Relaxed surfaces of AlMgGaO4 (Imma)

Miller indices refer to the conventional cell with roughly a = 5.8 Å, b = 11.7 Å, c = 8.2 Å. A slab's termination, or an adsorbate's site, needn't be the most stable one. Unless it was free, the lattice is the bulk crystal's, which may come from another functional.

A (120) slab (20 Al, 20 Ga, 20 Mg and 80 O atoms), relaxed in r2SCAN:
140
Lattice="8.1719 0 0 0 16.342 0 0 0 24.4025" pbc="T T F"
Ga 5.663 5.797 7.936
O 5.907 7.71 7.853
Ga 2.509 13.968 7.936
O 2.264 15.881 7.853
O 6.317 4.126 7.95
O 1.821 4.261 7.982
O 1.855 12.297 7.95
O 6.351 12.432 7.982
O 5.795 0.059 8.076
O 4.027 1.936 8.105
Mg 6.108 2.039 8.089
O 8.098 6.034 8.138
Mg 1.941 6.251 8.071
O 2.377 8.23 8.076
O 4.145 10.107 8.105
Mg 2.064 10.21 8.089
O 0.074 14.205 8.138
Mg 6.231 14.422 8.071
Al 3.991 0.139 8.315
O 8.082 2.332 8.298
Al 0.052 4.129 8.307
O 3.934 6.225 8.267
Al 4.181 8.31 8.315
O 0.09 10.503 8.298
Al 8.12 12.3 8.307
O 4.238 14.396 8.267
Ga 2.934 3.155 8.922
Ga 5.238 11.326 8.922
Ga 7.225 7.324 9.136
Ga 0.947 15.495 9.136
O 5.948 6.066 10.031
O 2.224 14.237 10.031
Mg 6.108 0.096 10.147
O 1.959 2.043 10.102
Al 0.08 2.102 10.105
O 2.115 6.26 10.125
Mg 2.064 8.267 10.147
O 6.213 10.214 10.102
Al 8.092 10.273 10.105
O 6.057 14.431 10.125
O 6.331 2.073 10.2
Mg 6.047 4.017 10.198
O 8.133 4.062 10.176
O 3.978 4.206 10.21
Al 3.958 6.113 10.179
O 4.131 8.076 10.16
O 1.841 10.244 10.2
O 0.038 12.233 10.176
Mg 2.125 12.188 10.198
O 4.194 12.377 10.21
Al 4.214 14.284 10.179
O 4.041 16.247 10.16
O 8.166 0.165 10.267
O 0.006 8.336 10.267
Ga 2.98 1.024 11.241
Ga 1.034 5.208 11.156
Ga 5.192 9.194 11.241
Ga 7.137 13.379 11.156
O 0.001 1.912 12.121
O 4.02 6.031 12.074
O -0.001 10.083 12.121
O 4.152 14.202 12.074
Al 0 0 12.201
O 6.287 0.072 12.18
Mg 6.111 2.074 12.23
O 2.057 4.085 12.201
Al 3.894 4.085 12.201
O 5.779 4.085 12.201
Mg 6.111 6.097 12.172
O 6.287 8.099 12.223
Al 0 8.171 12.201
O 1.885 8.243 12.18
Mg 2.061 10.245 12.23
O 2.393 12.256 12.201
Al 4.278 12.256 12.201
O 6.114 12.256 12.201
Mg 2.061 14.268 12.172
O 1.885 16.27 12.223
O 4.02 2.14 12.329
O 0.001 6.259 12.282
O 4.152 10.311 12.329
O -0.001 14.43 12.282
Ga 1.034 2.963 13.247
Ga 2.98 7.147 13.161
Ga 7.137 11.134 13.247
Ga 5.192 15.318 13.161
O 8.166 8.006 14.136
O 0.006 16.177 14.136
O 4.131 0.095 14.243
Al 3.958 2.058 14.224
O 3.978 3.965 14.193
O 8.133 4.109 14.226
Mg 6.047 4.154 14.204
O 6.331 6.098 14.202
O 4.041 8.266 14.243
Al 4.214 10.229 14.224
O 4.194 12.136 14.193
O 0.038 12.28 14.226
Mg 2.125 12.325 14.204
O 1.841 14.269 14.202
O 2.115 1.911 14.277
Al 0.08 6.069 14.298
O 1.959 6.128 14.3
Mg 6.108 8.075 14.255
O 6.057 10.081 14.277
Al 8.092 14.24 14.298
O 6.213 14.299 14.3
Mg 2.064 16.246 14.255
O 5.948 2.105 14.372
O 2.224 10.276 14.372
Ga 7.225 0.847 15.266
Ga 0.947 9.018 15.266
Ga 2.934 5.016 15.48
Ga 5.238 13.187 15.48
O 3.934 1.946 16.136
Al 0.052 4.042 16.095
O 8.082 5.839 16.104
Al 3.991 8.032 16.087
O 4.238 10.117 16.136
Al 8.12 12.213 16.095
O 0.09 14.01 16.104
Al 4.181 16.203 16.087
Mg 1.941 1.92 16.331
O 8.098 2.137 16.265
Mg 6.108 6.132 16.313
O 4.027 6.235 16.297
O 5.795 8.112 16.326
Mg 6.231 10.091 16.331
O 0.074 10.308 16.265
Mg 2.064 14.303 16.313
O 4.145 14.406 16.297
O 2.377 16.283 16.326
O 1.821 3.91 16.421
O 6.351 12.081 16.421
O 5.907 0.461 16.549
Ga 5.663 2.374 16.467
O 6.317 4.045 16.452
O 2.264 8.632 16.549
Ga 2.509 10.545 16.467
O 1.855 12.216 16.452

A (130) slab (16 Al, 16 Ga, 16 Mg and 64 O atoms), relaxed in r2SCAN with the first 42 atoms held:
112
Lattice="8.1719 0 0 -4.0859 10.3708 0 0 0 26.952" pbc="T T F"
O 2.087 4.005 11.258
Al 3.938 4.005 11.258
O 5.825 4.005 11.258
O 0.043 1.887 11.603
Mg 6.129 2.028 11.623
Ga 3.001 7.24 11.584
O 4.043 2.098 11.747
O 6.283 0.051 11.987
Al 0 0 12.062
O -2.197 10.319 12.138
O 0.043 8.273 12.378
Ga 1.085 3.131 12.541
Mg -2.043 8.343 12.502
O 4.043 8.484 12.522
O -1.739 6.365 12.867
Al 0.148 6.365 12.867
O 1.999 6.365 12.867
O 4.043 4.247 13.212
Mg 6.129 4.388 13.232
Ga 1.085 9.6 13.193
O 0.043 4.458 13.356
O 5.975 2.411 13.596
O 2.197 2.308 13.747
Al 4.086 2.36 13.671
O -0.043 0.262 13.987
Mg 2.043 0.332 14.111
O 4.129 0.473 14.131
Ga 3.001 5.491 14.15
O -2.347 8.725 14.476
O 2.087 8.725 14.476
Al 3.938 8.725 14.476
Ga 7.086 1.589 14.802
O 0.043 6.607 14.821
Mg -2.043 6.748 14.841
O 4.043 6.818 14.965
O 6.283 4.771 15.205
Al 0 4.72 15.281
O 1.889 4.668 15.356
O 4.129 2.621 15.596
Mg 2.043 2.692 15.72
O -0.043 2.832 15.74
Ga 1.085 7.851 15.759
O 1.811 3.126 7.009
O 6.655 3.018 7.106
Al 0.173 2.818 7.387
Mg 6.051 1.21 7.615
O 4.054 1.098 7.718
O 0.02 1.022 7.878
O -1.9 9.283 7.884
O 1.727 9.623 8.017
Ga 2.973 2.479 8.221
Al -0.133 9.744 8.244
Mg 2.006 7.694 8.373
O 4.131 7.741 8.381
Ga -3.632 9.639 8.413
Ga -1.961 7.527 8.624
O -0.033 7.788 8.585
O 2.222 5.771 8.717
O 5.777 5.706 8.786
Mg 6.113 3.65 8.977
Al 3.97 5.7 9.005
O 0.077 3.501 9.17
O 4.004 3.803 9.229
O 1.971 1.631 9.629
Al 0.091 1.656 9.743
O 6.374 1.689 9.661
Ga 1.121 4.871 9.888
Mg 2.017 10.068 10.024
O -0.03 9.9 10.102
O 4.073 10.165 10.164
O 1.901 8.069 10.398
O -1.808 7.843 10.504
Al 0.041 7.975 10.479
O 4.034 5.897 10.842
Ga 2.966 0.795 10.902
Mg -2.003 5.914 10.892
O 0.092 6.064 10.933
Al 4.248 0.704 15.982
O 2.377 0.703 16.118
O 6.059 0.758 16.153
Ga 5.196 3.96 16.358
O 4.007 9.025 16.442
Mg -2.054 9.126 16.38
O 0.058 9.209 16.543
Al 4.041 7.143 16.829
O -2.273 7.232 16.866
O 2.185 7.053 16.979
O 0.017 4.896 17.215
Mg 2.052 5.071 17.273
O 4.113 5.167 17.295
Ga 2.988 10.244 17.464
Al -0.102 3.006 17.77
O 1.854 2.999 17.803
O 6.146 3.146 17.769
Mg 1.94 0.983 18.046
O -0.028 1.192 18.149
O 4.055 0.925 18.238
Al 0.095 9.345 18.361
O -1.717 9.418 18.597
Ga -2.145 7.598 18.716
O 1.843 9.411 18.696
Ga 4.843 2.435 18.785
O 4.121 7.354 18.763
Ga -0.461 5.486 18.94
O -0.05 7.418 18.97
Mg 2.094 7.477 18.951
Al 4.215 5.454 19.119
O 2.394 5.578 19.355
O 0.034 3.817 19.549
O -2.199 5.851 19.503
Mg 1.98 3.744 19.668
O 4.032 3.663 19.785

A (001) slab (12 Al, 12 Ga, 12 Mg and 48 O atoms), relaxed in r2SCAN with the first 30 atoms held:
84
Lattice="5.7124 0 0 0 11.6848 0 0 0 26.5778" pbc="T T F"
Ga 2.856 7.211 11.246
Ga 2.856 10.316 11.246
O 0 2.921 11.9
O 0 0.091 12.049
O 0 5.751 12.049
Mg 1.428 1.506 12.203
Mg 4.284 1.506 12.203
Mg 1.428 4.337 12.203
Mg 4.284 4.337 12.203
O 0 8.764 12.159
O 2.856 8.764 12.247
O 2.856 0.091 12.358
O 2.856 5.751 12.358
O 2.856 2.921 12.507
Ga 0 7.211 13.161
Ga 0 10.316 13.161
Al 2.856 8.764 14.098
Al 2.856 0 14.246
Al 2.856 5.842 14.246
O 1.556 7.285 14.204
O 4.157 7.285 14.204
O 1.556 10.242 14.204
O 4.157 10.242 14.204
O 1.556 1.443 14.289
O 4.157 1.443 14.289
O 1.556 4.4 14.289
O 4.157 4.4 14.289
Al 2.856 2.921 14.395
Ga 0 1.369 15.332
Ga 0 4.474 15.332
O 2.856 8.726 7.814
O 2.856 5.734 7.883
O 2.856 11.593 8.05
O 2.856 3.096 8.057
Mg 1.482 10.227 8.121
Mg 4.23 10.227 8.121
O 0 3.264 8.165
Mg 1.489 7.361 8.154
Mg 4.224 7.361 8.154
Ga 1.501 4.39 8.285
Ga 4.212 4.39 8.285
O 0 5.917 8.252
O 0 11.456 8.274
O 0 8.711 8.361
Ga 2.856 1.446 8.945
Al 0 0.049 10.014
Al 0 2.908 10.03
O 1.304 1.493 10.105
O 4.409 1.493 10.105
O 1.261 4.453 10.161
O 4.452 4.453 10.161
Al 0 5.861 10.199
O 1.297 7.298 10.228
O 4.415 7.298 10.228
Al 0 8.806 10.258
O 1.298 10.205 10.256
O 4.415 10.205 10.256
O 2.849 5.932 16.224
Mg 1.379 7.308 16.179
Mg 4.3 7.322 16.223
O 2.86 8.734 16.198
O 2.864 11.612 16.233
O 2.836 2.93 16.335
O 5.7 2.928 16.321
Mg 1.446 10.21 16.291
Mg 4.312 10.224 16.266
O 5.695 5.939 16.443
O 0.003 8.764 16.486
O 0.026 11.609 16.456
Ga 2.76 1.389 17.379
Ga 2.897 4.47 17.375
Al 5.688 2.949 18.099
Al 5.515 0.208 18.217
Al 0.118 5.717 18.215
Al 0.005 8.819 18.316
O 1.145 1.452 18.393
O 4.369 1.579 18.363
O 1.28 4.333 18.363
O 4.515 4.439 18.382
O 1.144 7.237 18.47
O 4.341 7.569 18.487
Ga 2.733 8.416 18.461
O 1.559 9.782 18.492
O 4.735 10.324 18.504
